Relaxed surfaces of ScGeO (P4/nmm)

Miller indices refer to the conventional cell with roughly a = 3.8 Å, c = 6.8 Å. A slab's termination, or an adsorbate's site, needn't be the most stable one. Unless it was free, the lattice is the bulk crystal's, which may come from another functional.

A (101) slab (10 Ge, 10 O and 10 Sc atoms), relaxed in r2SCAN:
30
Lattice="3.7105 0 0 0 7.7564 0 0 0 29.5626" pbc="T T F"
O 0.928 1.71 7.473
Ge 2.783 5.435 7.468
Sc 2.783 2.463 7.953
Sc 0.928 7.737 8.604
Ge 0.928 4.727 8.969
O 2.783 0.759 9.088
Ge 2.783 3.78 10.643
O 0.928 7.63 10.694
Sc 2.783 0.707 11.17
Sc 0.928 5.897 11.898
O 2.783 6.745 12.34
Ge 0.928 2.881 12.368
Ge 2.783 1.98 13.933
O 0.928 5.882 13.977
Sc 2.783 6.712 14.438
Sc 0.928 4.132 15.124
Ge 0.928 1.108 15.63
O 2.783 4.963 15.585
Ge 2.783 0.207 17.195
O 0.928 4.099 17.223
Sc 2.783 4.948 17.665
Sc 0.928 2.38 18.392
O 2.783 3.215 18.869
Ge 0.928 7.065 18.919
O 0.928 2.328 20.475
Ge 2.783 6.117 20.594
Sc 2.783 3.107 20.958
Sc 0.928 0.625 21.609
O 2.783 1.378 22.09
Ge 0.928 5.409 22.095

A (102) slab (10 Ge, 10 O and 10 Sc atoms), relaxed in r2SCAN:
30
Lattice="3.7105 0 0 0 10.0729 0 0 0 26.1906" pbc="T T F"
Ge 0.928 8.092 7.527
O 0.928 2.887 7.551
Sc 0.928 0.902 8.167
Sc 2.783 3.478 8.255
Ge 2.783 6.72 8.337
O 2.783 1.45 8.72
Ge 0.928 5.387 9.887
O 0.928 0.248 10.081
Sc 0.928 8.253 10.57
Sc 2.783 0.847 10.788
Ge 2.783 3.878 11.138
O 2.783 8.888 11.237
Ge 0.928 2.608 12.454
O 0.928 7.617 12.538
Sc 0.928 5.583 12.955
Sc 2.783 8.235 13.235
Ge 2.783 1.136 13.737
O 2.783 6.201 13.653
O 0.928 4.93 14.954
Ge 0.928 9.94 15.053
Sc 0.928 2.897 15.403
Sc 2.783 5.564 15.62
O 2.783 3.496 16.109
Ge 2.783 8.431 16.304
O 0.928 2.295 17.47
Sc 0.928 0.267 17.936
Ge 0.928 7.097 17.854
Sc 2.783 2.843 18.023
O 2.783 0.858 18.64
Ge 2.783 5.725 18.663

A (001) slab (8 Ge, 8 O and 8 Sc atoms), relaxed in r2SCAN:
24
Lattice="3.7105 0 0 0 7.4209 0 0 0 28.5227" pbc="T T F"
Ge 2.783 2.41 7.485
Ge 0.928 3.857 7.849
Sc 2.783 1.135 9.93
Sc 2.783 4.604 9.938
O 2.783 6.584 10.624
O 0.928 1.039 10.777
O 0.928 4.691 10.947
O 2.783 2.853 11.032
Sc 0.928 6.589 11.696
Sc 0.928 2.853 11.94
Ge 2.783 6.481 14.125
Ge 0.928 0.915 14.173
Ge 2.783 2.795 14.35
Ge 0.928 4.65 14.398
Sc 2.783 0.857 16.583
Sc 2.783 4.542 16.827
O 0.928 0.857 17.491
O 2.783 6.441 17.576
O 2.783 2.671 17.746
O 0.928 4.548 17.899
Sc 0.928 2.575 18.593
Sc 0.928 6.527 18.585
Ge 2.783 7.274 20.674
Ge 0.928 1.3 21.037

A (100) slab (16 Ge, 16 O and 16 Sc atoms), relaxed in r2SCAN:
48
Lattice="3.7105 0 0 0 13.6227 0 0 0 29.7418" pbc="T T F"
Ge 0.928 0.035 7.557
O 0.928 3.411 7.561
Sc 2.783 2.52 7.668
O 2.783 10.396 9.138
Ge 2.783 0.073 9.223
Sc 0.928 11.249 9.245
Sc 0.928 4.325 9.425
Ge 2.783 6.744 9.434
O 2.783 3.372 9.46
Sc 2.783 9.301 10.897
O 0.928 10.217 11.002
Ge 0.928 0.022 11.129
Ge 0.928 6.845 11.087
Sc 2.783 2.432 11.339
O 0.928 3.423 11.304
O 2.783 10.178 12.839
Sc 0.928 11.14 12.863
Ge 2.783 6.732 12.985
Ge 2.783 13.552 13.074
O 2.783 3.342 13.182
Sc 0.928 4.322 13.19
Sc 2.783 9.218 14.684
O 0.928 10.191 14.708
Ge 0.928 0.003 14.812
Ge 0.928 6.814 14.929
O 0.928 3.38 15.034
Sc 2.783 2.406 15.058
O 2.783 10.153 16.56
Sc 0.928 11.134 16.552
Ge 2.783 6.74 16.668
Ge 2.783 13.544 16.757
O 2.783 3.366 16.903
Sc 0.928 4.329 16.879
Sc 2.783 9.243 18.403
O 0.928 10.235 18.437
Ge 0.928 6.834 18.613
Ge 0.928 0.034 18.655
O 0.928 3.406 18.74
Sc 2.783 2.49 18.844
O 2.783 10.184 20.282
Sc 0.928 11.136 20.317
Ge 2.783 13.556 20.308
Sc 0.928 4.438 20.497
Ge 2.783 6.884 20.519
O 2.783 3.585 20.604
Sc 2.783 9.332 22.074
Ge 0.928 6.847 22.185
O 0.928 10.222 22.181
